Relaxed point defects in AgCuZrTe3 (C2/m)

Each is one defect in a periodic cell, named by the atoms that it adds and removes. Nearby atoms may have rearranged, and its site needn't be the most stable one. Unless it was free, the lattice is the bulk crystal's, which may come from another functional.

Ag in place of one Te atom (Ag9Cu8Te23Zr8, charge -3), relaxed in r2SCAN:
48
Lattice="-0.7063 -8.3719 7.3291 0.7063 -8.3719 -7.3291 10.55 -6.2789 -0.2623" pbc="T T T"
Zr 3.96 -10.474 -6.987
Te 9.295 -14.701 -6.232
Ag 1.619 -8.377 -6.139
Te 5.82 -12.601 -5.829
Te 2.486 -10.461 -4.59
Cu 5.105 -10.389 -4.398
Cu 4.987 -14.651 -4.329
Cu 6.28 -12.55 -3.271
Cu 6.214 -8.359 -3.3
Te 8.799 -16.754 -2.968
Te 8.876 -12.553 -3.013
Te 8.818 -8.382 -3.03
Te 5.475 -10.429 -1.781
Te 5.436 -14.642 -1.749
Te 5.489 -6.29 -1.739
Ag 9.752 -10.448 -1.453
Ag 9.666 -18.864 -1.42
Ag 9.679 -14.642 -1.416
Te 2.001 -12.559 -1.323
Te 1.994 -8.373 -1.327
Te 2.057 -4.186 -1.332
Zr 7.278 -16.696 -0.614
Zr 7.402 -12.479 -0.639
Zr 7.436 -8.425 -0.602
Zr 3.113 -10.486 0.34
Zr 3.122 -6.282 0.33
Zr 3.199 -14.635 0.387
Te 8.374 -18.837 1.035
Te 8.426 -14.646 1.073
Te 8.595 -10.483 1.079
Ag 0.742 -12.579 1.166
Ag 0.779 -8.377 1.171
Ag 0.882 -4.163 1.179
Ag 5.051 -16.726 1.404
Te 5.088 -12.555 1.484
Te 5.077 -8.389 1.492
Te 1.661 -10.472 2.72
Te 1.688 -6.279 2.735
Te 1.703 -14.616 2.75
Cu 4.348 -14.717 2.971
Cu 4.265 -10.498 2.985
Cu 5.511 -8.37 4.043
Cu 5.576 -12.555 4.062
Te 8.165 -12.61 4.35
Te 4.754 -10.483 5.531
Ag 9.079 -14.707 5.897
Te 1.395 -8.376 6.032
Zr 6.746 -12.69 6.757

Ag in place of one Te atom (Ag9Cu8Te23Zr8, charge -2, atomic moments summing to 0.6 μB), relaxed in r2SCAN:
48
Lattice="-0.7063 -8.3719 7.3291 0.7063 -8.3719 -7.3291 10.55 -6.2789 -0.2623" pbc="T T T"
Zr 3.922 -10.543 -6.981
Te 9.298 -14.687 -6.241
Ag 1.625 -8.378 -6.134
Te 5.819 -12.618 -5.824
Te 2.479 -10.465 -4.584
Cu 5.096 -10.404 -4.403
Cu 6.285 -12.57 -3.265
Cu 6.21 -8.364 -3.3
Te 8.825 -16.758 -2.993
Te 8.877 -12.553 -3.002
Te 8.822 -8.372 -3.031
Te 5.461 -10.444 -1.793
Te 5.475 -6.281 -1.759
Te 5.445 -14.66 -1.735
Ag 9.682 -18.867 -1.432
Ag 9.679 -14.649 -1.424
Ag 9.736 -10.439 -1.44
Te 1.994 -12.52 -1.333
Te 1.986 -8.364 -1.333
Te 2.036 -4.21 -1.33
Zr 7.34 -16.74 -0.646
Zr 7.423 -12.477 -0.624
Zr 7.431 -8.404 -0.602
Zr 3.109 -10.448 0.348
Zr 3.123 -6.298 0.344
Zr 3.146 -14.573 0.363
Te 8.407 -18.834 1.036
Te 8.411 -14.671 1.053
Te 8.573 -10.473 1.099
Ag 0.755 -12.566 1.168
Ag 0.769 -8.374 1.171
Ag 0.862 -4.17 1.18
Ag 5.043 -16.723 1.402
Te 5.082 -12.544 1.484
Te 5.077 -8.394 1.488
Te 1.712 -14.613 2.748
Te 1.656 -10.462 2.732
Te 1.676 -6.282 2.737
Cu 4.339 -14.701 2.958
Cu 4.256 -10.498 2.998
Cu 4.268 -6.286 3.008
Cu 5.53 -8.377 4.037
Cu 5.583 -12.558 4.065
Te 8.179 -12.615 4.345
Te 4.755 -10.467 5.562
Ag 9.105 -14.701 5.905
Te 1.444 -8.378 6.06
Zr 6.75 -12.669 6.74

Ag in place of one Zr atom (Ag9Cu8Te24Zr7, charge -3), relaxed in r2SCAN:
48
Lattice="-0.7063 -8.3719 7.3291 0.7063 -8.3719 -7.3291 10.55 -6.2789 -0.2623" pbc="T T T"
Zr 3.81 -10.442 -6.976
Te 9.248 -14.491 -6.188
Ag 1.503 -8.351 -6.196
Te 5.76 -12.558 -5.84
Te 2.332 -10.461 -4.621
Cu 4.916 -10.476 -4.296
Cu 6.197 -12.557 -3.256
Te 8.84 -16.757 -3.021
Te 8.81 -12.541 -2.994
Cu 6.442 -8.342 -3.007
Te 5.454 -14.654 -1.766
Te 5.44 -10.49 -1.783
Te 5.442 -6.209 -1.761
Ag 9.695 -18.849 -1.452
Ag 9.686 -14.642 -1.454
Ag 9.684 -10.426 -1.449
Te 2.033 -8.374 -1.365
Te 2.066 -4.166 -1.353
Te 2.034 -12.593 -1.341
Zr 7.404 -16.739 -0.637
Zr 7.465 -12.524 -0.573
Ag 7.813 -8.386 -0.494
Zr 3.124 -10.475 0.303
Zr 3.135 -6.275 0.311
Zr 3.125 -14.71 0.362
Te 8.498 -18.786 1.063
Te 8.492 -14.7 1.064
Ag 0.811 -12.568 1.139
Te 8.561 -10.617 1.137
Ag 0.819 -8.372 1.127
Ag 0.811 -4.195 1.111
Te 5.065 -12.581 1.472
Te 5.129 -8.382 1.457
Te 5.071 -16.766 1.555
Te 1.67 -14.644 2.726
Te 1.679 -10.464 2.695
Te 1.679 -6.272 2.699
Cu 4.263 -14.645 3.042
Cu 4.284 -10.424 2.963
Cu 4.272 -6.338 2.979
Cu 5.517 -8.368 4.036
Cu 5.493 -12.531 4.065
Te 8.303 -16.748 4.162
Te 8.105 -12.591 4.335
Te 4.749 -10.43 5.564
Ag 8.934 -14.693 5.892
Te 1.325 -8.368 5.978
Zr 6.748 -12.571 6.759

Ag in place of one Zr atom (Ag9Cu8Te24Zr7, charge -2, atomic moments summing to 0.7 μB), relaxed in r2SCAN:
48
Lattice="-0.7063 -8.3719 7.3291 0.7063 -8.3719 -7.3291 10.55 -6.2789 -0.2623" pbc="T T T"
Zr 3.804 -10.436 -6.98
Te 9.258 -14.497 -6.228
Ag 1.509 -8.346 -6.207
Te 5.775 -12.56 -5.847
Te 2.338 -10.441 -4.619
Cu 4.922 -10.485 -4.307
Cu 6.213 -12.557 -3.269
Te 8.847 -16.75 -3.018
Te 8.821 -12.573 -3.007
Cu 6.404 -8.342 -3.024
Te 5.458 -14.649 -1.761
Te 5.456 -10.495 -1.79
Te 5.435 -6.198 -1.768
Ag 9.7 -18.847 -1.449
Ag 9.687 -14.651 -1.425
Ag 9.723 -10.489 -1.446
Te 2.025 -8.37 -1.354
Te 2.064 -4.162 -1.357
Te 2.037 -12.573 -1.343
Zr 7.406 -16.755 -0.633
Zr 7.45 -12.543 -0.586
Ag 7.772 -8.391 -0.467
Zr 3.121 -14.693 0.35
Zr 3.121 -10.463 0.316
Zr 3.13 -6.271 0.316
Te 8.506 -18.802 1.067
Te 8.489 -14.704 1.097
Ag 0.82 -12.575 1.143
Te 8.564 -10.614 1.119
Ag 0.82 -8.363 1.148
Ag 0.821 -4.181 1.124
Te 5.062 -16.76 1.549
Te 5.073 -12.568 1.479
Te 5.12 -8.381 1.461
Te 1.679 -14.648 2.724
Te 1.673 -10.467 2.7
Te 1.688 -6.26 2.707
Cu 4.269 -14.642 3.027
Cu 4.268 -10.421 2.979
Cu 4.276 -6.333 2.979
Cu 5.532 -8.365 4.037
Cu 5.505 -12.526 4.066
Te 8.245 -16.788 4.213
Te 8.114 -12.577 4.317
Te 4.747 -10.422 5.572
Ag 8.933 -14.693 5.856
Te 1.323 -8.361 5.969
Zr 6.735 -12.563 6.743

Cu in place of one Te atom (Ag8Cu9Te23Zr8, charge +1), loosely relaxed in r2SCAN:
48
Lattice="-0.7063 -8.3719 7.3291 0.7063 -8.3719 -7.3291 10.55 -6.2789 -0.2623" pbc="T T T"
Zr 3.816 -10.493 -6.997
Te 9.236 -14.69 -6.274
Ag 1.553 -8.397 -6.187
Te 5.805 -12.593 -5.861
Te 2.412 -10.479 -4.611
Cu 5.005 -10.518 -4.361
Cu 4.974 -14.625 -4.315
Cu 6.34 -12.586 -3.293
Cu 6.304 -16.738 -3.238
Cu 6.053 -8.362 -3.236
Te 8.923 -16.748 -2.993
Te 8.941 -12.424 -2.971
Cu 8.491 -8.315 -2.951
Te 5.511 -14.631 -1.754
Te 5.493 -10.482 -1.793
Te 5.489 -6.222 -1.767
Ag 9.655 -10.135 -1.502
Ag 9.749 -18.878 -1.446
Ag 9.739 -14.597 -1.446
Te 2.07 -12.573 -1.356
Te 2.073 -8.391 -1.356
Te 1.996 -4.173 -1.358
Zr 7.495 -16.74 -0.618
Zr 7.498 -12.529 -0.606
Zr 7.249 -8.345 -0.514
Zr 3.108 -14.68 0.333
Zr 3.071 -6.277 0.324
Zr 3.105 -10.493 0.356
Te 8.538 -18.826 1.099
Te 8.526 -14.664 1.101
Ag 0.853 -12.573 1.146
Te 8.508 -10.407 1.053
Ag 0.838 -8.379 1.139
Ag 0.811 -4.182 1.142
Te 5.119 -16.761 1.503
Te 5.102 -12.568 1.491
Te 5.037 -8.392 1.548
Te 1.689 -14.662 2.715
Te 1.664 -10.464 2.726
Te 1.673 -6.27 2.712
Cu 4.286 -14.621 2.983
Cu 4.263 -10.509 3.03
Cu 5.656 -12.524 4.045
Te 8.253 -12.697 4.365
Te 4.808 -10.46 5.577
Ag 9.007 -14.939 5.846
Te 1.335 -8.405 5.967
Zr 6.8 -12.569 6.728

Cu in place of one Te atom (Ag8Cu9Te23Zr8, charge -3), relaxed in r2SCAN:
48
Lattice="-0.7063 -8.3719 7.3291 0.7063 -8.3719 -7.3291 10.55 -6.2789 -0.2623" pbc="T T T"
Zr 4.027 -10.366 -6.981
Te 9.281 -14.701 -6.229
Ag 1.608 -8.378 -6.15
Te 5.814 -12.592 -5.843
Te 2.52 -10.446 -4.592
Cu 5.162 -10.322 -4.448
Cu 6.29 -8.363 -3.412
Cu 6.291 -12.526 -3.288
Te 8.877 -12.568 -2.992
Te 8.867 -8.392 -3.018
Te 8.733 -16.765 -2.87
Te 5.423 -14.599 -1.779
Te 5.499 -10.409 -1.791
Te 5.503 -6.313 -1.755
Ag 9.68 -18.868 -1.377
Ag 9.641 -14.654 -1.375
Ag 9.779 -10.466 -1.439
Te 2.023 -12.592 -1.301
Te 1.969 -8.379 -1.321
Te 2.093 -4.161 -1.323
Zr 7.414 -12.485 -0.612
Zr 7.458 -8.409 -0.625
Zr 7.104 -16.726 -0.514
Zr 3.098 -10.489 0.325
Zr 3.11 -6.282 0.313
Zr 3.267 -14.749 0.388
Te 8.376 -18.838 1.071
Te 8.388 -14.66 1.099
Te 8.585 -10.463 1.083
Ag 0.765 -12.599 1.181
Ag 0.755 -8.379 1.182
Ag 0.9 -4.132 1.168
Cu 4.94 -16.736 1.438
Te 5.086 -12.562 1.48
Te 5.075 -8.387 1.484
Te 1.749 -14.637 2.748
Te 1.668 -10.473 2.712
Te 1.679 -6.266 2.71
Cu 4.415 -14.792 2.922
Cu 4.269 -10.497 2.964
Cu 4.274 -6.273 2.974
Cu 5.577 -12.582 4.049
Cu 5.472 -8.357 4.052
Te 8.164 -12.587 4.353
Te 4.74 -10.505 5.507
Ag 9.057 -14.685 5.901
Te 1.352 -8.378 5.992
Zr 6.739 -12.655 6.757

Cu in place of one Zr atom (Ag8Cu9Te24Zr7, charge -3), relaxed in r2SCAN:
48
Lattice="-0.7063 -8.3719 7.3291 0.7063 -8.3719 -7.3291 10.55 -6.2789 -0.2623" pbc="T T T"
Zr 3.81 -10.441 -6.969
Te 9.206 -14.64 -6.316
Ag 1.483 -8.348 -6.221
Te 5.746 -12.583 -5.833
Te 2.301 -10.458 -4.634
Cu 4.879 -10.516 -4.298
Cu 6.175 -12.554 -3.259
Te 8.812 -16.752 -3.008
Te 8.789 -12.61 -3.034
Cu 6.503 -8.342 -2.818
Te 5.434 -10.479 -1.782
Te 5.432 -14.644 -1.749
Te 5.446 -6.221 -1.747
Ag 9.768 -10.542 -1.542
Ag 9.687 -18.825 -1.432
Ag 9.674 -14.659 -1.43
Te 2.018 -8.379 -1.353
Te 2.093 -4.183 -1.355
Te 2.019 -12.585 -1.33
Zr 7.376 -16.735 -0.611
Zr 7.438 -12.493 -0.604
Cu 8.52 -8.363 -0.54
Zr 3.11 -10.467 0.332
Zr 3.117 -6.298 0.333
Zr 3.112 -14.703 0.373
Te 8.496 -10.453 1.006
Te 8.469 -18.823 1.066
Te 8.459 -14.661 1.068
Ag 0.79 -8.374 1.146
Ag 0.775 -4.19 1.09
Ag 0.794 -12.578 1.151
Te 5.041 -12.576 1.487
Te 5.098 -8.388 1.487
Te 5.053 -16.769 1.574
Te 1.643 -14.66 2.732
Te 1.642 -10.471 2.707
Te 1.626 -6.252 2.7
Cu 4.241 -10.418 3.002
Cu 4.216 -6.348 3.009
Cu 4.236 -14.648 3.053
Cu 5.462 -12.537 4.07
Cu 5.492 -8.359 4.061
Te 8.306 -16.743 4.238
Te 8.081 -12.515 4.291
Te 4.743 -10.432 5.581
Ag 9.04 -14.565 5.79
Te 1.362 -8.365 5.965
Zr 6.73 -12.599 6.729

Cu in place of one Zr atom (Ag8Cu9Te24Zr7, charge -2, atomic moments summing to 0.7 μB), relaxed in r2SCAN:
48
Lattice="-0.7063 -8.3719 7.3291 0.7063 -8.3719 -7.3291 10.55 -6.2789 -0.2623" pbc="T T T"
Zr 3.805 -10.438 -6.966
Te 9.219 -14.646 -6.313
Ag 1.491 -8.347 -6.22
Te 5.749 -12.577 -5.835
Te 2.307 -10.444 -4.627
Cu 4.882 -10.516 -4.3
Cu 6.18 -12.559 -3.262
Te 8.947 -8.416 -3.054
Te 8.821 -16.749 -3.012
Te 8.794 -12.609 -3.036
Cu 6.441 -8.335 -2.851
Te 5.446 -10.485 -1.784
Te 5.444 -14.651 -1.749
Te 5.439 -6.209 -1.748
Ag 9.785 -10.581 -1.512
Ag 9.696 -18.836 -1.442
Ag 9.682 -14.66 -1.424
Te 2.018 -8.374 -1.353
Te 2.077 -4.166 -1.354
Te 2.028 -12.575 -1.338
Zr 7.39 -16.755 -0.62
Zr 7.423 -12.517 -0.614
Cu 8.519 -8.355 -0.52
Zr 3.114 -10.457 0.334
Zr 3.112 -6.292 0.337
Zr 3.113 -14.691 0.372
Te 8.492 -10.434 1.005
Te 8.482 -18.845 1.061
Te 8.468 -14.665 1.083
Ag 0.807 -12.581 1.146
Ag 0.784 -4.182 1.113
Ag 0.8 -8.366 1.152
Te 5.044 -12.564 1.489
Te 5.097 -8.378 1.484
Te 5.052 -16.76 1.571
Te 1.645 -14.661 2.732
Te 1.636 -10.473 2.707
Te 1.636 -6.248 2.709
Cu 4.231 -14.641 3.05
Cu 4.231 -10.411 3.001
Cu 4.223 -6.344 3.006
Cu 5.476 -12.536 4.063
Cu 5.504 -8.36 4.054
Te 8.09 -12.528 4.272
Te 4.743 -10.429 5.575
Ag 9.017 -14.575 5.785
Te 1.349 -8.361 5.962
Zr 6.715 -12.592 6.719

Zr in place of one Te atom (Ag8Cu8Te23Zr9, charge +2), relaxed in r2SCAN:
48
Lattice="-0.7063 -8.3719 7.3291 0.7063 -8.3719 -7.3291 10.55 -6.2789 -0.2623" pbc="T T T"
Zr 3.83 -10.552 -6.992
Te 9.312 -14.705 -6.303
Ag 1.584 -8.415 -6.249
Te 5.796 -12.609 -5.787
Te 2.396 -10.477 -4.613
Cu 4.968 -14.663 -4.286
Cu 4.975 -10.517 -4.296
Cu 6.302 -16.732 -3.257
Cu 6.316 -12.547 -3.229
Cu 6.314 -8.364 -3.119
Te 8.921 -16.751 -2.934
Te 8.903 -12.295 -2.865
Te 5.523 -14.622 -1.726
Te 5.392 -10.48 -1.711
Ag 9.647 -9.758 -1.732
Te 5.404 -6.208 -1.7
Ag 9.736 -18.948 -1.446
Ag 9.723 -14.537 -1.447
Te 2.021 -12.569 -1.295
Te 2.013 -8.388 -1.294
Te 2.008 -4.198 -1.343
Zr 7.406 -16.735 -0.655
Zr 7.317 -8.336 -0.643
Zr 7.41 -12.395 -0.528
Zr 3.116 -14.642 0.351
Zr 3.069 -10.474 0.401
Zr 3.049 -6.279 0.373
Te 8.557 -10.369 1.034
Ag 0.802 -4.187 1.12
Te 8.54 -18.82 1.176
Te 8.511 -14.632 1.161
Ag 0.845 -12.581 1.222
Ag 0.821 -8.357 1.215
Te 5.076 -8.388 1.537
Te 5.178 -16.765 1.646
Te 5.075 -12.547 1.552
Te 1.685 -14.714 2.728
Te 1.65 -10.456 2.792
Te 1.663 -6.233 2.772
Cu 4.274 -14.624 3.037
Zr 7.954 -16.713 3.136
Cu 4.267 -10.472 3.055
Cu 5.629 -12.55 4.102
Te 8.218 -12.852 4.475
Ag 9.028 -15.37 5.613
Te 4.838 -10.456 5.614
Te 1.435 -8.39 5.996
Zr 6.709 -12.681 6.812

Zr in place of one Te atom (Ag8Cu8Te23Zr9, charge +4), loosely relaxed in r2SCAN:
48
Lattice="-0.7063 -8.3719 7.3291 0.7063 -8.3719 -7.3291 10.55 -6.2789 -0.2623" pbc="T T T"
Zr 3.759 -10.462 -6.974
Te 9.134 -14.611 -6.098
Ag 1.519 -8.36 -5.916
Te 5.75 -12.572 -5.69
Te 2.251 -10.585 -4.434
Te 2.268 -6.132 -4.429
Cu 4.922 -10.534 -4.287
Cu 4.802 -14.664 -4.182
Zr 3.471 -8.368 -3.167
Cu 6.314 -8.359 -3.174
Cu 6.249 -12.563 -3.124
Te 8.834 -16.819 -2.991
Te 8.835 -12.505 -2.948
Te 8.868 -8.317 -2.889
Te 5.407 -14.658 -1.66
Te 5.395 -10.395 -1.72
Te 5.376 -6.322 -1.721
Ag 9.547 -14.673 -1.514
Ag 9.667 -18.88 -1.369
Te 1.992 -12.609 -1.274
Ag 9.613 -10.439 -1.337
Te 1.985 -4.145 -1.258
Ag 1.77 -8.351 -0.798
Zr 7.477 -16.737 -0.579
Zr 7.484 -12.664 -0.483
Zr 7.469 -8.359 -0.445
Zr 3.062 -14.678 0.36
Zr 3.187 -10.6 0.462
Zr 3.206 -6.138 0.48
Te 8.668 -14.7 1.072
Te 8.479 -18.794 1.174
Ag 0.753 -12.38 1.209
Te 8.442 -10.514 1.186
Ag 0.712 -4.379 1.214
Te 5.032 -8.377 1.523
Te 4.99 -16.754 1.629
Te 5.067 -12.549 1.609
Te 1.572 -10.163 2.585
Te 1.559 -6.579 2.58
Cu 4.232 -14.576 3.028
Cu 4.107 -10.467 3.134
Cu 5.507 -8.364 4.085
Cu 5.498 -12.534 4.187
Te 8.078 -12.602 4.433
Te 4.697 -10.423 5.668
Ag 8.914 -14.611 6.087
Te 1.197 -8.377 6.129
Zr 6.697 -12.479 6.847

Zr in place of one Te atom (Ag8Cu8Te23Zr9, charge -2), relaxed in r2SCAN:
48
Lattice="-0.7063 -8.3719 7.3291 0.7063 -8.3719 -7.3291 10.55 -6.2789 -0.2623" pbc="T T T"
Zr 3.858 -10.491 -6.989
Te 9.287 -14.682 -6.36
Ag 1.547 -8.394 -6.246
Te 5.799 -12.608 -5.795
Te 2.397 -10.462 -4.617
Cu 4.98 -14.678 -4.274
Cu 4.986 -10.54 -4.276
Cu 6.313 -16.724 -3.232
Cu 6.337 -12.566 -3.225
Cu 6.261 -8.389 -3.168
Te 8.919 -16.777 -2.942
Te 8.931 -12.35 -2.866
Ag 9.685 -9.785 -1.816
Te 5.523 -14.639 -1.719
Te 5.414 -10.503 -1.704
Te 5.421 -6.212 -1.704
Ag 9.646 -18.925 -1.37
Ag 9.616 -14.595 -1.396
Te 1.957 -12.561 -1.299
Te 1.973 -8.394 -1.294
Te 2.057 -4.193 -1.326
Zr 7.405 -8.33 -0.761
Zr 7.474 -16.765 -0.53
Zr 7.448 -12.526 -0.524
Zr 3.14 -14.592 0.356
Zr 3.112 -10.5 0.407
Zr 3.099 -6.337 0.363
Te 8.549 -10.4 0.987
Ag 0.804 -4.181 1.102
Te 8.47 -14.598 1.243
Ag 0.804 -12.569 1.24
Ag 0.787 -8.366 1.212
Te 8.494 -18.882 1.284
Te 5.124 -8.364 1.504
Te 5.132 -16.767 1.586
Te 5.088 -12.542 1.553
Te 1.698 -14.702 2.737
Te 1.654 -10.454 2.796
Te 1.675 -6.236 2.756
Cu 4.314 -14.617 3.037
Cu 4.285 -10.438 3.038
Zr 7.944 -16.685 3.147
Cu 5.624 -12.551 4.107
Te 8.204 -12.813 4.486
Ag 9.072 -15.351 5.542
Te 4.807 -10.432 5.588
Te 1.403 -8.366 5.999
Zr 6.692 -12.521 6.834

Zr in place of one Te atom (Ag8Cu8Te23Zr9, charge -4), relaxed in r2SCAN:
48
Lattice="-0.7063 -8.3719 7.3291 0.7063 -8.3719 -7.3291 10.55 -6.2789 -0.2623" pbc="T T T"
Zr 4.173 -10.102 -6.931
Te 9.262 -14.717 -6.249
Ag 1.538 -8.405 -6.14
Te 5.776 -12.593 -5.818
Te 2.601 -10.393 -4.583
Cu 5.29 -10.124 -4.508
Cu 4.959 -14.685 -4.244
Cu 6.281 -12.575 -3.29
Te 8.97 -16.869 -3.162
Cu 6.11 -8.292 -3.186
Te 8.871 -12.626 -2.966
Te 8.687 -8.403 -3.045
Te 5.425 -10.499 -1.793
Te 5.39 -6.279 -1.664
Te 5.477 -14.832 -1.573
Ag 9.686 -14.791 -1.457
Ag 9.774 -10.46 -1.475
Ag 9.703 -18.979 -1.444
Te 1.991 -12.564 -1.341
Te 2.014 -8.388 -1.289
Te 2.103 -4.04 -1.27
Zr 7.466 -16.951 -0.8
Zr 7.338 -12.453 -0.648
Zr 7.356 -8.441 -0.554
Zr 3.127 -10.584 0.344
Zr 3.038 -6.216 0.326
Zr 3.065 -14.703 0.395
Te 8.384 -14.732 1.014
Te 8.364 -18.908 1.091
Te 8.592 -10.499 1.054
Ag 0.709 -12.518 1.171
Ag 0.802 -8.367 1.192
Ag 0.911 -4.071 1.209
Zr 5.692 -16.169 1.424
Te 5.041 -12.634 1.526
Te 5.037 -8.367 1.466
Te 1.664 -10.453 2.738
Te 1.576 -14.608 2.781
Te 1.661 -6.239 2.752
Cu 4.277 -10.515 2.96
Cu 4.144 -14.768 3.092
Cu 5.637 -8.384 3.955
Cu 5.503 -12.652 4.052
Te 8.091 -12.674 4.307
Te 4.788 -10.489 5.493
Ag 8.986 -14.753 5.882
Te 1.271 -8.355 5.975
Zr 6.665 -12.692 6.722

Zr in place of one Te atom (Ag8Cu8Te23Zr9, charge +3, atomic moments summing to 0.6 μB), loosely relaxed in r2SCAN:
48
Lattice="-0.7063 -8.3719 7.3291 0.7063 -8.3719 -7.3291 10.55 -6.2789 -0.2623" pbc="T T T"
Zr 3.754 -10.477 -6.955
Te 9.137 -14.613 -6.108
Ag 1.537 -8.356 -5.915
Te 5.745 -12.575 -5.705
Te 2.255 -10.59 -4.437
Te 2.279 -6.126 -4.43
Cu 4.914 -10.541 -4.275
Cu 4.819 -14.667 -4.195
Cu 6.309 -8.374 -3.187
Cu 6.263 -12.581 -3.145
Zr 3.47 -8.383 -3.087
Te 8.829 -16.799 -2.977
Te 8.852 -12.523 -2.94
Te 8.867 -8.316 -2.891
Te 5.397 -14.65 -1.672
Te 5.412 -10.421 -1.697
Te 5.396 -6.324 -1.718
Ag 9.563 -14.672 -1.476
Ag 9.657 -18.869 -1.363
Te 1.98 -12.605 -1.282
Ag 9.625 -10.437 -1.344
Te 1.994 -4.151 -1.271
Ag 1.734 -8.338 -0.802
Zr 7.448 -16.724 -0.578
Zr 7.461 -12.653 -0.503
Zr 7.47 -8.357 -0.456
Zr 3.056 -14.649 0.382
Zr 3.166 -10.566 0.429
Zr 3.195 -6.172 0.464
Te 8.621 -14.694 1.082
Te 8.464 -18.793 1.171
Ag 0.748 -12.369 1.211
Te 8.446 -10.51 1.175
Ag 0.727 -4.382 1.205
Te 5.053 -8.38 1.525
Te 4.973 -16.759 1.612
Te 5.059 -12.55 1.599
Te 1.584 -10.166 2.59
Te 1.571 -6.574 2.588
Cu 4.225 -14.577 3.035
Cu 4.12 -10.467 3.119
Cu 5.514 -8.368 4.085
Cu 5.502 -12.534 4.181
Te 8.084 -12.596 4.436
Te 4.692 -10.433 5.664
Ag 8.937 -14.611 6.086
Te 1.219 -8.371 6.142
Zr 6.694 -12.48 6.845

Zr in place of one Te atom (Ag8Cu8Te23Zr9, charge +1, atomic moments summing to 0.6 μB), relaxed in r2SCAN:
48
Lattice="-0.7063 -8.3719 7.3291 0.7063 -8.3719 -7.3291 10.55 -6.2789 -0.2623" pbc="T T T"
Zr 3.838 -10.552 -6.988
Te 9.297 -14.708 -6.304
Ag 1.571 -8.41 -6.248
Te 5.788 -12.618 -5.788
Te 2.393 -10.475 -4.617
Cu 4.965 -14.673 -4.27
Cu 4.973 -10.527 -4.289
Cu 6.317 -16.731 -3.236
Cu 6.313 -12.552 -3.225
Cu 6.317 -8.374 -3.142
Te 8.933 -16.751 -2.934
Te 8.904 -12.277 -2.877
Ag 9.657 -9.754 -1.751
Te 5.517 -14.63 -1.719
Te 5.399 -10.486 -1.706
Te 5.409 -6.212 -1.704
Ag 9.699 -18.957 -1.433
Ag 9.696 -14.525 -1.443
Te 2.009 -12.565 -1.294
Te 2.009 -8.382 -1.298
Te 2.02 -4.205 -1.335
Zr 7.333 -8.335 -0.676
Zr 7.466 -16.731 -0.589
Zr 7.422 -12.441 -0.53
Zr 3.117 -14.63 0.352
Zr 3.075 -10.465 0.406
Zr 3.064 -6.293 0.382
Te 8.552 -10.372 1.019
Ag 0.801 -4.191 1.12
Te 8.522 -18.863 1.19
Te 8.504 -14.591 1.174
Ag 0.83 -12.576 1.221
Ag 0.811 -8.356 1.209
Te 5.064 -12.539 1.547
Te 5.082 -8.384 1.536
Te 5.161 -16.77 1.626
Te 1.685 -14.709 2.729
Te 1.642 -10.453 2.793
Te 1.662 -6.236 2.774
Cu 4.281 -14.626 3.035
Zr 7.964 -16.706 3.096
Cu 4.265 -10.461 3.06
Cu 5.628 -12.549 4.1
Te 8.221 -12.867 4.466
Ag 9.042 -15.373 5.608
Te 4.837 -10.452 5.611
Te 1.438 -8.386 6.002
Zr 6.715 -12.642 6.812

Zr in place of one Te atom (Ag8Cu8Te23Zr9, charge -1, atomic moments summing to 0.6 μB), loosely relaxed in r2SCAN:
48
Lattice="-0.7063 -8.3719 7.3291 0.7063 -8.3719 -7.3291 10.55 -6.2789 -0.2623" pbc="T T T"
Zr 3.858 -10.541 -6.981
Te 9.278 -14.697 -6.333
Ag 1.543 -8.399 -6.258
Te 5.794 -12.606 -5.788
Te 2.386 -10.464 -4.626
Cu 4.972 -14.681 -4.272
Cu 4.967 -10.535 -4.266
Cu 6.317 -16.727 -3.233
Cu 6.317 -12.56 -3.221
Cu 6.271 -8.394 -3.161
Te 8.928 -16.763 -2.943
Te 8.912 -12.334 -2.878
Ag 9.688 -9.788 -1.796
Te 5.513 -14.638 -1.721
Te 5.401 -10.499 -1.691
Te 5.426 -6.215 -1.686
Ag 9.65 -18.932 -1.386
Ag 9.646 -14.57 -1.413
Te 1.986 -12.555 -1.286
Te 1.992 -8.378 -1.3
Te 2.043 -4.201 -1.333
Zr 7.397 -8.345 -0.752
Zr 7.468 -16.734 -0.56
Zr 7.439 -12.517 -0.532
Zr 3.127 -14.611 0.352
Zr 3.098 -10.462 0.406
Zr 3.092 -6.306 0.376
Te 8.538 -10.393 0.994
Ag 0.793 -4.187 1.107
Te 8.487 -14.585 1.229
Ag 0.808 -12.571 1.236
Ag 0.798 -8.352 1.205
Te 8.494 -18.859 1.255
Te 5.07 -12.549 1.543
Te 5.108 -8.371 1.518
Te 5.148 -16.767 1.604
Te 1.696 -14.71 2.732
Te 1.65 -10.447 2.791
Te 1.67 -6.23 2.768
Cu 4.305 -14.623 3.049
Cu 4.279 -10.443 3.039
Zr 7.946 -16.681 3.128
Cu 5.633 -12.556 4.098
Te 8.217 -12.825 4.468
Ag 9.084 -15.366 5.575
Te 4.823 -10.447 5.59
Te 1.44 -8.379 6.006
Zr 6.71 -12.561 6.818
